Relaxed surfaces of SrCaC2O6 (Pmc21)

Miller indices refer to the conventional cell with roughly a = 5.0 Å, b = 8.2 Å, c = 5.8 Å. A slab's termination, or an adsorbate's site, needn't be the most stable one. Unless it was free, the lattice is the bulk crystal's, which may come from another functional.

A (011) slab (12 C, 6 Ca, 36 O and 6 Sr atoms), relaxed in r2SCAN+rVV10 with the first 20 atoms held:
60
Lattice="5.0161 0 0 0 9.9912 0 0 0 28.6912" pbc="T T F"
O 1.404 3.539 12.424
O 3.612 3.539 12.424
Sr 0 1.388 12.803
C 2.508 3.03 12.839
O 1.122 9.051 13.321
O 3.895 9.051 13.321
O 2.508 1.988 13.594
Sr 0 5.3 13.576
C 0 8.555 13.726
O 2.508 5.853 14.401
O 0 7.612 14.591
C 2.508 4.8 15.141
Ca 2.508 8.145 15.23
O 0 1.595 15.32
O 1.404 4.242 15.488
O 3.612 4.242 15.488
C 0 0.471 15.93
Ca 2.508 2.026 16.031
O 1.122 9.918 16.267
O 3.895 9.918 16.267
O 1.387 0.129 7.734
O 3.629 0.129 7.734
C 2.508 9.629 8.1
Sr 0 8.016 8.238
O 1.115 5.754 8.671
O 3.901 5.754 8.671
O 2.508 8.554 8.849
Sr 0 1.863 8.877
C 0 5.221 9.011
O 2.508 2.447 9.603
O 0 4.168 9.768
C 2.508 1.423 10.381
Ca 2.508 4.792 10.416
O 1.404 0.877 10.748
O 3.612 0.877 10.748
O 0 8.239 10.655
C 0 7.095 11.243
Ca 2.508 8.634 11.32
O 1.121 6.551 11.566
O 3.895 6.551 11.566
O 1.401 6.959 17.159
O 3.615 6.959 17.159
Sr 0 4.788 17.501
C 2.508 6.431 17.525
O 1.12 2.449 18.023
O 3.896 2.449 18.023
O 2.508 5.32 18.19
C 0 1.958 18.439
Sr 0 8.66 18.486
O 0 1.034 19.32
O 2.508 9.302 19.475
Ca 2.508 1.646 19.852
C 2.508 8.112 20.017
O 0 4.96 20.054
O 1.406 7.505 20.243
O 3.61 7.505 20.243
Ca 2.508 5.345 20.468
C 0 3.801 20.647
O 1.135 3.273 20.926
O 3.881 3.273 20.926

A (110) slab (12 C, 6 Ca, 36 O and 6 Sr atoms), relaxed in r2SCAN+rVV10:
60
Lattice="5.8036 0 0 0 9.5553 0 0 0 26.7977" pbc="T T F"
O 5.142 1.272 7.828
Sr 4.306 3.711 7.838
O 3.551 6.182 7.912
Ca 4.388 8.46 8.11
O 2.47 0.134 8.445
O 2.344 2.388 8.412
O 0.558 4.911 8.391
O 0.453 7.157 8.512
C 2.393 1.271 9.032
C 5.275 1.323 9.096
C 0.496 5.995 9.06
C 3.458 6.111 9.186
O 5.3 2.445 9.737
O 5.294 0.225 9.781
O 3.373 4.976 9.794
O 3.54 7.184 9.903
O 2.331 1.297 10.335
O 0.509 5.917 10.364
Ca 1.474 3.617 10.529
Sr 1.436 8.389 10.574
Sr 4.282 1.182 11.966
Ca 4.413 5.907 11.978
O 5.224 8.302 12.116
O 3.375 3.639 12.19
O 0.653 2.268 12.635
O 0.462 4.48 12.713
O 2.405 7.103 12.724
O 2.358 9.335 12.801
C 0.506 3.342 13.318
C 2.386 8.195 13.399
C 5.288 8.282 13.399
C 3.408 3.58 13.48
O 5.26 7.142 13.997
O 3.364 2.442 14.085
O 5.307 9.375 14.074
O 3.555 4.654 14.162
O 0.473 3.283 14.608
O 2.322 8.175 14.682
Ca 1.511 1.015 14.82
Sr 1.381 5.74 14.832
Sr 4.337 8.088 16.223
Ca 4.376 3.305 16.269
O 3.411 1.005 16.433
O 5.233 5.626 16.463
O 0.638 9.293 16.895
O 0.471 1.946 17.004
O 2.392 6.697 17.016
O 2.398 4.477 17.061
C 0.556 0.811 17.612
C 3.398 0.927 17.738
C 2.373 5.599 17.702
C 5.294 5.651 17.765
O 3.355 9.321 18.286
O 3.46 2.011 18.407
O 5.246 4.534 18.385
O 5.372 6.788 18.352
Ca 1.486 8.017 18.688
O 0.65 0.74 18.885
Sr 1.404 3.211 18.96
O 2.24 5.65 18.969

A (102) slab (20 C, 10 Ca, 60 O and 10 Sr atoms), relaxed in r2SCAN+rVV10 with the first 28 atoms held:
100
Lattice="8.1328 0 0 0 11.5899 0 0 0 26.9264" pbc="T T F"
Sr 1.368 0.75 11.579
Sr 6.765 6.545 11.579
O 0.604 4.859 11.691
O 7.529 10.654 11.691
O 3.564 4.587 12.724
O 4.569 10.382 12.724
Ca 5.41 2.873 12.919
Ca 2.723 8.668 12.919
O 7.529 1.494 13.097
O 0.604 7.289 13.097
C 4.203 5.537 13.322
C 3.93 11.332 13.322
O 5.472 5.459 13.457
O 2.661 11.254 13.457
C 0.052 2.429 13.686
O 1.338 2.424 13.694
O 6.794 8.219 13.694
C 8.081 8.224 13.686
O 4.569 0.734 13.847
O 3.564 6.529 13.847
Sr 1.368 5.092 14.091
Sr 6.765 10.887 14.091
O 7.529 3.406 14.203
O 0.604 9.201 14.203
O 4.569 3.134 15.235
O 3.564 8.929 15.235
Ca 2.723 1.42 15.431
Ca 5.41 7.215 15.431
O 4.584 1.626 7.791
O 3.548 7.421 7.791
O 7.41 4.43 7.997
O 0.723 10.225 7.997
Ca 2.752 0.064 8.245
Ca 5.381 5.859 8.245
C 3.901 2.606 8.279
C 4.232 8.401 8.279
O 2.662 2.46 8.531
O 5.471 8.255 8.531
O 4.501 3.715 8.615
C 0.005 5.318 8.574
O 3.632 9.51 8.615
C 8.128 11.113 8.574
O 1.269 5.289 8.658
O 6.863 11.084 8.658
Sr 6.794 2.202 9.009
Sr 1.339 7.997 9.009
O 0.63 0.555 9.089
O 7.502 6.35 9.089
O 3.611 0.188 10.346
Ca 2.652 4.268 10.312
O 4.522 5.983 10.346
Ca 5.48 10.063 10.312
O 0.575 2.934 10.601
O 7.557 8.729 10.601
C 4.249 1.2 10.849
C 3.883 6.995 10.849
O 5.52 1.169 10.915
O 2.613 6.964 10.915
O 6.78 3.919 11.138
O 1.353 9.714 11.138
C 8.067 3.894 11.166
C 0.066 9.689 11.166
O 3.592 2.193 11.338
O 4.541 7.988 11.338
O 0.609 0.064 15.614
O 7.523 5.859 15.614
C 3.921 4.081 15.819
C 4.212 9.876 15.819
O 2.65 3.984 15.97
O 5.482 9.778 15.97
O 6.785 0.971 16.186
C 8.067 0.999 16.175
C 0.066 6.794 16.175
O 1.348 6.766 16.186
O 4.541 5.097 16.316
O 3.592 10.891 16.316
O 0.571 2.006 16.666
Sr 6.736 3.705 16.682
O 7.561 7.801 16.666
Sr 1.396 9.5 16.682
O 3.492 1.576 17.85
Ca 2.71 5.747 17.863
O 4.64 7.371 17.85
Ca 5.422 11.542 17.863
O 0.634 4.382 18.278
O 7.499 10.177 18.278
O 5.413 2.51 18.401
C 4.151 2.597 18.369
O 2.719 8.305 18.401
C 3.982 8.392 18.369
O 6.866 5.474 18.673
O 1.267 11.269 18.673
O 3.474 3.586 18.836
C 0.004 5.415 18.767
O 4.659 9.381 18.836
C 8.129 11.21 18.767
Sr 1.355 2.152 18.957
Sr 6.778 7.947 18.957
O 7.434 0.587 19.247
O 0.698 6.382 19.247

A (001) slab (8 C, 4 Ca, 24 O and 4 Sr atoms), relaxed in r2SCAN+rVV10 with the first 13 atoms held:
40
Lattice="5.0161 0 0 0 8.1328 0 0 0 26.029" pbc="T T F"
O 0 5.472 10.8
Sr 0 1.368 11.533
Ca 2.508 5.41 11.629
C 2.508 0.052 12.516
O 2.508 1.338 12.525
O 1.404 7.529 12.474
O 3.612 7.529 12.474
C 0 3.93 13.546
O 1.122 4.569 13.504
O 3.895 4.569 13.504
O 0 2.661 13.702
Sr 0 6.765 14.435
Ca 2.508 2.723 14.531
C 0 3.92 7.834
O 0 2.646 7.887
O 1.113 4.582 7.858
O 3.903 4.582 7.858
Ca 2.508 2.894 8.745
Sr 0 6.686 8.692
O 1.4 0.608 9.505
O 3.616 0.608 9.505
O 2.508 6.803 9.591
C 2.508 8.096 9.557
O 1.121 3.559 10.675
O 3.895 3.559 10.675
C 0 4.195 10.688
O 2.508 6.819 15.292
O 1.4 0.622 15.365
O 3.616 0.622 15.365
C 2.508 8.114 15.37
O 1.124 3.477 16.516
O 3.892 3.477 16.516
C 0 4.105 16.494
O 0 5.39 16.509
Ca 2.508 5.505 17.162
Sr 0 1.171 17.472
O 1.403 7.325 18.171
O 3.613 7.325 18.171
O 2.508 1.135 18.342
C 2.508 7.986 18.264

A (112) slab (20 C, 10 Ca, 60 O and 10 Sr atoms), relaxed in r2SCAN+rVV10 with the first 36 atoms held:
100
Lattice="9.5553 0 0 4.2888 10.3243 0 0 0 27.2429" pbc="T T F"
O 5.54 8.28 11.513
Sr 8.086 4.967 11.632
C 3.345 1.417 11.653
Ca 3.288 4.902 11.704
C 10.499 6.697 11.733
O 9.366 7.233 12.046
O 11.58 7.161 12.237
O 3.3 2.507 12.343
O 5.671 4.57 12.5
O 11.388 10.162 12.854
O 13.621 10.256 12.856
C 8.194 0.401 13.226
Sr 5.758 2.148 13.224
Ca 1.001 2.104 13.312
C 5.65 5.609 13.256
O 7.911 9.185 13.373
O 4.512 6.125 13.557
O 6.744 6.162 13.644
O 11.4 4.459 13.67
O 9.187 4.309 13.807
O 8.173 1.487 13.913
Sr 5.453 8.498 14.032
C 10.267 4.948 14.053
Ca 10.21 8.433 14.104
C 7.866 10.228 14.133
O 2.444 0.44 14.446
O 4.658 0.367 14.637
O 10.222 6.038 14.743
O 12.593 8.101 14.9
O 4.466 3.368 15.254
O 6.699 3.463 15.256
C 5.561 3.932 15.626
Sr 3.125 5.679 15.624
Ca 7.923 5.635 15.711
C 12.572 9.14 15.656
O 10.544 2.392 15.773
O 5.794 7.724 7.833
O 9.379 3.223 7.98
O 7.118 3.026 8.056
C 8.215 3.607 8.337
C 5.723 8.845 8.427
Sr 5.867 5.495 8.547
O 3.632 2.106 8.645
O 4.579 9.406 8.678
Ca 10.366 5.414 8.797
O 6.783 9.483 8.825
O 11.361 7.576 8.925
O 8.157 4.729 9.038
Sr 1.188 1.353 9.132
O 9.152 7.477 9.087
C 10.234 8.148 9.182
C 3.611 3.221 9.261
O 2.517 3.902 9.401
Ca 5.89 1.476 9.458
O 10.208 9.369 9.646
O 4.69 3.669 9.817
O 8.306 1.056 10.054
O 4.483 6.604 10.473
O 6.71 6.691 10.529
Sr 12.698 8.927 10.662
C 8.316 2.085 10.821
Ca 7.932 8.896 10.753
C 5.567 7.185 10.861
O 10.535 5.599 11.043
O 7.181 2.596 11.169
O 9.416 2.64 11.178
O 4.489 0.921 11.3
O 2.267 0.803 11.366
O 11.43 9.639 15.983
O 4.11 9.698 16.029
O 8.803 7.938 16.127
O 6.582 7.825 16.199
O 5.542 5.044 16.282
C 10.467 3.458 16.462
C 7.663 8.448 16.478
Ca 3.294 1.654 16.643
Sr 8.05 1.697 16.567
O 9.314 3.992 16.724
O 1.964 3.987 16.966
O 7.627 9.535 17.163
O 5.606 1.252 17.574
O 4.054 6.909 17.808
O 11.383 6.853 17.847
Sr 10.071 9.147 18.036
C 5.595 2.431 18.129
Ca 5.297 9.282 18.062
C 12.491 7.456 18.151
O 4.467 3.012 18.319
O 7.914 5.855 18.264
O 6.701 3.021 18.385
O 1.935 1.16 18.479
O 9.306 0.991 18.611
Ca 10.087 5.037 18.639
Sr 5.576 5.228 18.7
O 12.491 8.598 18.71
C 0.805 1.712 18.819
C 7.863 6.96 19.004
O 6.719 7.476 19.235
O 10.294 2.891 19.3
O 8.967 7.399 19.455
